Relaxed surfaces of Sn2Ta2O7 (Cmc21)

Miller indices refer to the conventional cell with roughly a = 4.0 Å, b = 26.9 Å, c = 5.8 Å. A slab's termination, or an adsorbate's site, needn't be the most stable one. Unless it was free, the lattice is the bulk crystal's, which may come from another functional.

A (010) slab (14 O, 4 Sn and 4 Ta atoms), relaxed in r2SCAN:
22
Lattice="3.9493 0 0 0 5.8129 0 0 0 26.5373" pbc="T T F"
O 0.044 1.728 7.599
O 3.92 4.683 7.798
Sn 1.352 3.16 8.321
Ta 3.832 0.357 8.836
O 1.913 0.449 9.24
O 0.065 2.297 10.304
O 3.94 5.225 10.697
Sn 1.891 0.258 11.573
Ta 3.924 3.391 11.805
O 1.963 3.798 11.802
O 3.919 2.127 13.174
O 0.015 5.033 13.365
Ta 0.01 0.484 14.734
O 1.971 0.891 14.737
Sn 2.043 3.165 14.967
O 3.944 2.318 15.843
O 3.87 5.202 16.235
O 2.022 3.354 17.3
Ta 0.103 3.262 17.704
Sn 2.582 0.252 18.219
O 0.015 1.774 18.741
O 3.891 4.633 18.941

A (110) slab (42 O, 12 Sn and 12 Ta atoms), relaxed in r2SCAN:
66
Lattice="5.8129 0 0 0 13.4596 0 0 0 26.5934" pbc="T T F"
O 0.572 0.891 6.862
O 2.263 3.284 7.467
O 4.996 3.446 7.503
Ta 0.671 2.33 7.833
O 2.207 5.891 8.171
Ta 3.556 4.509 8.276
O 4.742 6.07 8.255
Sn 3.377 7.787 8.557
O 0.111 9.663 8.824
Sn 5.78 11.73 8.951
O 3.67 12.05 9.303
O 0.665 1.742 9.649
Sn 0.628 5.65 9.623
Sn 3.365 0.765 9.762
O 3.505 4.057 10.054
O 1.518 7.515 10.133
O 4.584 7.819 10.399
Ta 0.278 8.905 10.529
O 2.035 10.172 10.879
O 5.106 10.767 11.002
Ta 3.222 11.51 11.131
O 2.108 13.097 11.142
O 4.897 0.121 11.216
Ta 0.45 1.398 11.58
O 2.359 2.168 11.732
O 5.157 2.794 11.959
Ta 3.349 3.968 12.085
O 1.826 5.005 12.152
O 4.486 5.463 12.426
O 0.307 8.958 12.63
Sn 3.367 7.318 12.743
Sn 0.174 11.237 12.996
O 3.702 11.446 13.095
O 0.795 0.855 13.498
Sn 3.081 1.064 13.597
Sn 0.461 4.983 13.85
O 3.213 3.343 13.964
O 1.579 6.838 14.167
O 4.732 7.296 14.442
Ta 0.442 8.333 14.508
O 2.251 9.506 14.634
O 5.266 10.132 14.861
Ta 3.356 10.902 15.013
O 1.99 12.179 15.377
Ta 0.316 0.791 15.462
O 5.015 12.663 15.451
O 2.2 1.534 15.591
O 4.941 2.129 15.714
Ta 3.184 3.396 16.065
O 1.677 4.481 16.195
O 4.424 4.786 16.46
O 0.599 8.243 16.54
Sn 0.458 11.536 16.831
O 3.571 10.558 16.944
Sn 3.534 6.651 16.97
O 0.763 0.25 17.29
Sn 2.874 0.57 17.643
O 3.018 2.638 17.769
Sn 0.471 4.514 18.036
O 1.836 6.231 18.338
Ta 0.649 7.792 18.317
O 5.113 6.41 18.422
Ta 3.577 9.971 18.76
O 2.09 8.855 19.09
O 5.169 9.017 19.126
O 3.478 11.409 19.732

A (041) slab (42 O, 12 Sn and 12 Ta atoms), relaxed in r2SCAN with the first 26 atoms held:
66
Lattice="3.9493 0 0 -1.9747 17.6755 0 0 0 28.0441" pbc="T T F"
Sn 0 0.784 11.776
Sn 0 5.143 11.829
Sn 0 10.411 11.837
O 0 17.209 11.78
O 1.975 3.218 12.231
O 1.975 7.445 12.469
Sn 1.975 13.935 12.618
O 1.975 11.112 12.856
O 0 14.85 13.45
O 1.975 16.857 13.596
Ta 0 16.692 13.851
O 1.975 1.109 14.144
Ta 1.975 2.959 14.084
O 1.975 5.266 14.302
Ta 1.975 7.137 14.294
O 0 3.245 14.355
O 0 7.367 14.614
O 1.975 13.145 14.616
Ta 1.975 11.26 14.735
O 0 10.985 14.864
O 1.975 9.139 14.968
O 0 16.32 15.702
O 1.975 3.357 16.159
Sn 0 4.608 16.155
Sn 0 8.966 16.207
Sn 0 14.234 16.216
Sn 0.875 1.45 7.754
O 0.028 17.37 7.993
O 1.973 3.296 8.108
Sn 1.96 9.91 8.22
O 1.964 7.591 8.424
O -0.031 11.113 8.779
O 1.958 12.995 9.131
Ta 0.032 12.877 9.453
O -0.032 14.917 9.527
Ta 0.003 16.745 9.736
O 1.695 1.432 9.928
Ta 2 3.376 9.93
O 1.953 17.016 10.038
O -0.026 3.514 10.226
Ta 1.956 7.452 10.213
O 1.949 9.403 10.287
O 1.929 5.302 10.505
O -0.022 7.133 10.511
O 0.013 12.488 11.243
O 1.951 7.121 16.653
O 2.03 11.431 16.773
Sn 0.014 0.238 17.099
O 1.987 14.991 17.328
O 1.977 0.875 18.033
O -0.007 2.834 17.976
Ta 1.979 2.877 18.362
Ta 1.805 6.692 18.502
O 1.893 4.838 18.565
O -0.095 7.182 18.64
Ta 2.037 11.48 18.632
O 0.093 11.624 18.755
Ta 1.99 15.056 19.146
O 2.139 9.745 19.278
O 2.001 17.129 19.258
O 0.033 15.27 19.452
O 2.052 13.253 19.601
O 1.981 2.432 20.115
Sn 1.99 0.225 20.215
O 1.925 7.278 20.312
Sn -0.422 8.582 20.496

A (150) slab (56 O, 16 Sn and 16 Ta atoms), relaxed in r2SCAN with the first 34 atoms held:
88
Lattice="5.8129 0 0 0 16.5754 0 0 0 27.4774" pbc="T T F"
O 0.801 5.884 11.441
Sn 3.053 6.01 11.534
Ta 3.452 9.352 11.554
O 1.696 13.078 11.859
O 2.09 3.456 12.099
O 4.846 13.379 12.082
O 4.996 3.601 12.206
O 1.939 10.254 12.223
O 4.603 10.555 12.446
Sn 0.146 1.048 12.771
Ta 0.546 14.281 12.751
O 3.707 1.174 12.864
Ta 0.408 4.737 13.049
O 3.369 7.941 12.966
Sn 3.617 12.088 13.583
O 2.143 15.392 13.575
O 2.233 5.592 13.683
O 5.14 15.688 13.794
O 5.05 5.888 13.902
Sn 0.711 9.192 13.894
Ta 3.315 16.543 14.429
O 0.462 13.34 14.511
O 0.801 3.531 14.613
Sn 3.053 3.657 14.706
Ta 3.452 6.999 14.726
O 1.696 10.725 15.031
O 2.09 1.104 15.271
O 4.846 11.026 15.254
O 4.996 1.249 15.379
O 1.939 7.902 15.396
O 4.603 8.202 15.619
Ta 0.546 11.929 15.923
Sn 0.146 15.271 15.943
O 3.707 15.396 16.037
Sn 1.717 7.635 6.847
O 3.832 4.608 6.861
O 3.155 9.184 7.136
Sn 0.48 13.193 7.092
O 4.916 11.676 7.546
O 1.967 11.899 7.731
Ta 3.379 10.761 8.031
O 0.707 0.388 8.313
O 0.62 8.477 8.4
Ta 3.64 5.071 8.524
O 2.153 6.276 8.559
O 5.183 6.035 9.03
O 0.318 14.239 9.072
Sn 0.486 2.311 9.176
O 3.072 15.264 9.445
O 3.449 3.511 9.633
Ta 1.341 15.882 9.644
Ta 0.524 7.354 9.881
O 3.322 10.41 9.888
Sn 4.17 13.578 9.902
O 2.069 1.162 10.426
O 5.052 1.495 10.61
O 2.212 7.985 10.678
O 5.073 8.366 10.825
Sn 0.766 11.428 10.905
Ta 3.37 2.359 11.239
O 0.502 15.675 11.373
O 3.408 5.605 16.104
Ta 0.463 2.346 16.238
Sn 3.672 9.852 16.573
O 2.167 12.914 16.652
O 5.119 13.296 16.799
O 2.146 3.21 16.867
O 4.976 3.543 17.052
Sn 1.264 7.703 17.575
O 0.416 10.87 17.589
Ta 3.43 13.926 17.597
O 0.543 1.194 17.844
Ta 4.248 5.399 17.834
O 0.165 6.016 18.032
Sn 3.392 2.394 18.301
O 3.225 7.041 18.406
O 2.276 15.246 18.447
O 5.059 15.004 18.918
Ta 0.733 16.209 18.954
O 3.526 12.803 19.077
O 3.614 4.317 19.165
Ta 0.472 10.52 19.447
O 4.873 9.381 19.747
O 2.009 9.605 19.932
O 0.248 12.096 20.341
Sn 3.386 8.087 20.386
O 0.925 0.097 20.616
Sn 4.624 13.646 20.631

A (010) slab (28 O, 8 Sn and 8 Ta atoms), relaxed in r2SCAN with the first 24 atoms held:
44
Lattice="3.9493 0 0 0 5.8129 0 0 0 39.8512" pbc="T T F"
O 0 2.09 13.179
O 0 4.996 13.359
O 1.975 0.801 14.736
Ta 0 0.408 14.773
Sn 1.975 3.053 14.893
O 0 2.233 15.838
O 0 5.05 16.206
O 1.975 3.369 17.297
Ta 0 3.452 17.589
O 0 1.939 18.713
Sn 1.975 0.711 18.855
O 0 4.603 19.087
O 1.975 1.696 20.764
Sn 0 3.617 20.996
O 1.975 4.846 21.138
Ta 1.975 0.546 22.262
O 0 0.462 22.554
O 1.975 2.143 23.646
O 1.975 5.14 24.013
Sn 0 0.146 24.958
Ta 1.975 3.315 25.078
O 0 3.707 25.115
O 1.975 2.09 26.492
O 1.975 4.996 26.673
O 0.046 1.688 7.598
O 3.923 4.644 7.8
Sn 1.356 3.122 8.313
Ta 3.834 0.319 8.838
O 1.916 0.409 9.241
O 0.063 2.25 10.303
O 3.945 5.179 10.696
Sn 1.891 0.214 11.583
Ta 3.925 3.349 11.8
O 1.964 3.752 11.805
O 0.011 0.845 28.047
Ta 1.999 0.442 28.052
Sn 0.083 3.12 28.268
O 1.979 2.273 29.156
O 1.912 5.156 29.548
O 0.059 3.316 30.61
Ta 2.09 3.226 31.013
Sn 0.618 0.216 31.539
O 2.001 1.738 32.052
O 1.929 4.595 32.254
